Relaxed structures: Fm-3m Ni(111) on R-3c CaCO3(0001)

8 cells of Ni(111) on 2 of CaCO3(0001), with [10-1] along [11-20]; the film is strained by +2.1% and +2.1% in the plane and −2.2% along its normal. The learned potential PET-MAD placed the film on the substrate, for up to three pairs of terminations. DFT then relaxed up to 6 Å on each side of the interface, with the rest of the substrate held and the rest of the film rigid, and the same atoms of each slab alone.

The interface (C14Ca14Ni48O42), relaxed in r2SCAN+rVV10:
118
Lattice="-2.5032 4.3357 0 -7.5096 -4.3357 0 0 0 44.8" pbc="T T F"
O -6.296 1.671 7.012
O -7.723 -0.042 7.125
C -7.487 1.228 7.108
O -5.986 -2.305 7.297
Ca -5.353 -0.203 8.068
Ca -7.192 -4.101 8.325
O -1.798 -0.315 9.27
C -2.506 -1.393 9.432
O -4.446 1.788 9.448
O -8.847 -1.484 9.598
O -3.778 -1.274 9.612
C -7.573 -1.455 9.793
O -6.941 -0.341 9.801
O -6.945 -2.558 9.957
Ca -2.572 1.363 10.926
Ca -4.93 -2.81 11.071
O -5.652 -1.118 12.432
O -8.722 0 12.432
C -5.006 0 12.432
O -3.716 0 12.432
C 0 0 12.432
O -5.652 1.118 12.432
O -0.645 1.118 12.432
O -3.149 3.218 12.432
Ca -7.51 -1.445 13.831
Ca -2.503 -1.445 13.831
O -6.297 -2.89 15.229
C -5.006 -2.89 15.229
O -4.361 -1.773 15.229
O -6.864 0.327 15.229
O -1.858 0.327 15.229
O -3.794 1.445 15.229
C -2.503 1.445 15.229
O -1.858 2.563 15.229
Ca -5.006 0 16.628
Ca 0 0 16.628
O -8.155 -2.563 18.026
C -7.51 -1.445 18.026
O -6.219 -1.445 18.026
C -2.503 -1.445 18.026
O -8.155 -0.327 18.026
O -3.149 -0.327 18.026
O -5.652 1.773 18.026
O -3.716 2.89 18.026
Ca -5.006 -2.89 19.425
Ca -2.503 1.445 19.425
O -6.949 -3.202 20.694
C -0.032 -0.006 20.746
O -9.353 -1.091 20.764
O -4.312 -1.104 20.817
O -1.314 -0.066 20.771
O -6.248 0.01 20.825
C -4.961 0.006 20.873
O -4.312 1.117 20.977
Ca -7.537 -1.476 22.131
Ca -2.483 -1.384 22.321
O -5.558 -1.678 23.387
O -8.224 0.436 23.362
O -1.244 1.258 23.423
C -5.008 -2.839 23.488
O -6.242 1.427 23.713
C -2.499 1.375 23.687
O -3.07 2.53 23.699
O -3.186 0.306 23.921
Ca -9.882 0.04 25.013
Ca -5.178 -0.129 25.076
O -6.471 -2.187 25.904
O -8.717 -2.092 25.924
O -7.513 -0.202 25.915
C -7.57 -1.497 25.969
Ni -6.269 -2.227 27.969
Ni -2.573 -0.074 28.011
Ni -7.53 -0.009 27.972
Ni -6.267 2.147 28.039
Ni -3.843 2.122 28.013
Ni -1.37 2.094 27.961
Ni -5.001 -0.017 28.09
Ni -2.612 4.262 28.112
Ni -7.556 -2.919 29.955
Ni -8.794 -0.768 29.955
Ni -6.309 -0.772 29.955
Ni -3.802 -0.773 30.002
Ni -7.563 1.398 29.951
Ni -5.06 1.404 30.002
Ni -2.547 1.404 29.956
Ni -3.815 3.563 29.989
Ni -7.562 -1.491 31.94
Ni -5.061 -1.493 31.95
Ni -8.811 0.679 31.944
Ni -6.312 0.673 31.949
Ni -1.299 0.682 31.946
Ni -2.548 2.846 31.946
Ni -3.805 0.677 31.953
Ni -5.052 2.848 31.958
Ni -6.313 -2.216 33.934
Ni -7.564 -0.048 33.934
Ni -5.061 -0.048 33.934
Ni -2.558 -0.048 33.934
Ni -6.313 2.12 33.934
Ni -3.81 2.12 33.934
Ni -1.306 2.12 33.934
Ni -2.558 4.288 33.934
Ni -7.564 -2.938 35.892
Ni -8.816 -0.77 35.892
Ni -6.313 -0.77 35.892
Ni -3.81 -0.77 35.892
Ni -7.564 1.397 35.892
Ni -5.061 1.397 35.892
Ni -2.558 1.397 35.892
Ni -3.81 3.565 35.892
Ni -7.564 -1.493 37.849
Ni -5.061 -1.493 37.849
Ni -8.816 0.675 37.849
Ni -6.313 0.675 37.849
Ni -3.81 0.675 37.849
Ni -1.306 0.675 37.849
Ni -5.061 2.843 37.849
Ni -2.558 2.843 37.849

The strained slab of Fm-3m Ni(111) alone (Ni48), relaxed in r2SCAN+rVV10:
48
Lattice="-2.5032 4.3357 0 -7.5096 -4.3357 0 0 0 23.04" pbc="T T F"
Ni -6.316 -2.219 6.596
Ni -7.568 -0.051 6.596
Ni -5.064 -0.051 6.596
Ni -2.561 -0.051 6.596
Ni -6.316 2.117 6.596
Ni -3.813 2.117 6.596
Ni -1.31 2.117 6.596
Ni -2.561 4.285 6.596
Ni -7.562 -2.938 8.543
Ni -8.814 -0.77 8.543
Ni -6.311 -0.77 8.543
Ni -3.807 -0.77 8.543
Ni -7.562 1.398 8.543
Ni -5.059 1.397 8.543
Ni -2.556 1.397 8.543
Ni -3.807 3.565 8.543
Ni -7.563 -1.493 10.514
Ni -5.06 -1.493 10.514
Ni -8.815 0.675 10.514
Ni -6.311 0.675 10.514
Ni -3.808 0.675 10.514
Ni -1.305 0.675 10.514
Ni -5.06 2.842 10.514
Ni -2.556 2.842 10.514
Ni -6.313 -2.217 12.499
Ni -7.565 -0.049 12.499
Ni -5.062 -0.049 12.499
Ni -2.558 -0.049 12.499
Ni -6.313 2.119 12.499
Ni -3.81 2.119 12.499
Ni -1.307 2.119 12.499
Ni -2.558 4.287 12.499
Ni -7.565 -2.939 14.456
Ni -8.816 -0.772 14.456
Ni -6.313 -0.772 14.456
Ni -3.81 -0.772 14.456
Ni -7.565 1.396 14.456
Ni -5.062 1.396 14.456
Ni -2.558 1.396 14.456
Ni -3.81 3.564 14.456
Ni -7.565 -1.494 16.414
Ni -5.062 -1.494 16.414
Ni -8.816 0.674 16.414
Ni -6.313 0.674 16.414
Ni -3.81 0.674 16.414
Ni -1.307 0.674 16.414
Ni -5.062 2.841 16.414
Ni -2.558 2.841 16.414

The interface (C14Ca14Ni48O42), relaxed in r2SCAN+rVV10:
118
Lattice="-2.5032 4.3357 0 -7.5096 -4.3357 0 0 0 43.2" pbc="T T F"
Ca -2.512 -1.34 6.649
O -5.981 0.97 6.687
O -4.885 -1.711 7.008
C -7.143 1.368 7.133
O -1.287 1.026 7.163
C -2.485 1.446 7.242
O -2.8 2.697 7.225
O -3.463 0.592 7.277
O -7.886 0.553 7.745
Ca -5.26 -0.138 8.607
Ca -9.863 0.068 8.679
O -3.79 -1.524 9.89
O -1.869 -0.382 10.013
O -4.357 1.72 9.961
C -5.002 2.836 9.961
O -8.803 -1.453 10.113
O -6.903 -2.595 10.186
C -7.525 -1.472 10.196
O -6.85 -0.388 10.284
Ca -5.006 -2.89 11.472
Ca -2.503 1.445 11.472
O -5.652 -1.118 12.87
O -8.722 0 12.87
C -5.006 0 12.87
O -3.716 0 12.87
C 0 0 12.87
O -5.652 1.118 12.87
O -0.645 1.118 12.87
O -3.149 3.218 12.87
Ca -7.51 -1.445 14.269
Ca -2.503 -1.445 14.269
O -6.297 -2.89 15.667
C -5.006 -2.89 15.667
O -4.361 -1.773 15.667
O -6.864 0.327 15.667
O -1.858 0.327 15.667
O -3.794 1.445 15.667
C -2.503 1.445 15.667
O -1.858 2.563 15.667
Ca -5.006 0 17.066
Ca 0 0 17.066
O -8.155 -2.563 18.464
C -7.51 -1.445 18.464
O -6.219 -1.445 18.464
C -2.503 -1.445 18.464
O -8.155 -0.327 18.464
O -3.149 -0.327 18.464
O -5.652 1.773 18.464
O -3.716 2.89 18.464
Ca -2.611 1.422 19.844
Ca -7.392 1.459 19.934
O -4.667 1.196 21.049
O -4.196 -0.982 21.201
C -5.062 -0.029 21.17
O -6.606 -3.443 21.306
O -6.322 -0.272 21.25
C -0.039 0.051 21.374
O -1.257 0.475 21.428
O -2.33 3.117 21.473
Ca -7.801 -1.726 22.62
Ca -4.75 2.993 22.619
O -3.15 0.587 23.534
O -6.025 -2.225 23.88
O -7.552 0.103 23.926
C -7.494 1.37 23.868
O -6.33 1.946 23.858
C -2.717 1.592 24.23
Ca -5.191 -0.125 24.406
O -1.475 1.738 24.477
O -3.602 2.453 24.625
Ni -1.257 2.131 26.687
Ni -3.81 2.179 26.727
Ni -6.269 -2.18 26.827
Ni -7.532 -0.013 26.83
Ni -0.01 -0.005 26.838
Ni -3.805 -2.188 26.861
Ni -2.571 -0.022 26.886
Ni -5.04 -0.022 26.987
Ni -2.534 2.862 28.743
Ni -6.301 -3.638 28.778
Ni -7.565 -1.473 28.756
Ni -5.051 -1.483 28.828
Ni -6.319 0.705 28.827
Ni -3.781 0.737 28.805
Ni -1.284 0.716 28.761
Ni -5.035 2.866 28.79
Ni -7.553 -2.914 30.75
Ni -5.061 -2.92 30.776
Ni -8.8 -0.746 30.757
Ni -6.302 -0.745 30.771
Ni -3.794 -0.739 30.773
Ni -5.04 1.428 30.761
Ni -2.524 1.433 30.754
Ni -3.788 3.593 30.759
Ni -6.293 -2.186 32.749
Ni -3.79 -2.186 32.749
Ni -7.545 -0.018 32.749
Ni -5.041 -0.018 32.749
Ni -2.538 -0.018 32.749
Ni -0.035 -0.018 32.749
Ni -3.79 2.15 32.749
Ni -1.286 2.15 32.749
Ni -6.293 -3.631 34.707
Ni -7.545 -1.463 34.707
Ni -5.041 -1.463 34.707
Ni -2.538 -1.463 34.707
Ni -6.293 0.705 34.707
Ni -3.79 0.705 34.707
Ni -1.286 0.705 34.707
Ni -2.538 2.873 34.707
Ni -7.545 -2.908 36.665
Ni -5.041 -2.908 36.665
Ni -8.796 -0.741 36.665
Ni -6.293 -0.741 36.665
Ni -3.79 -0.741 36.665
Ni -1.286 -0.741 36.665
Ni -5.041 1.427 36.665
Ni -2.538 1.427 36.665
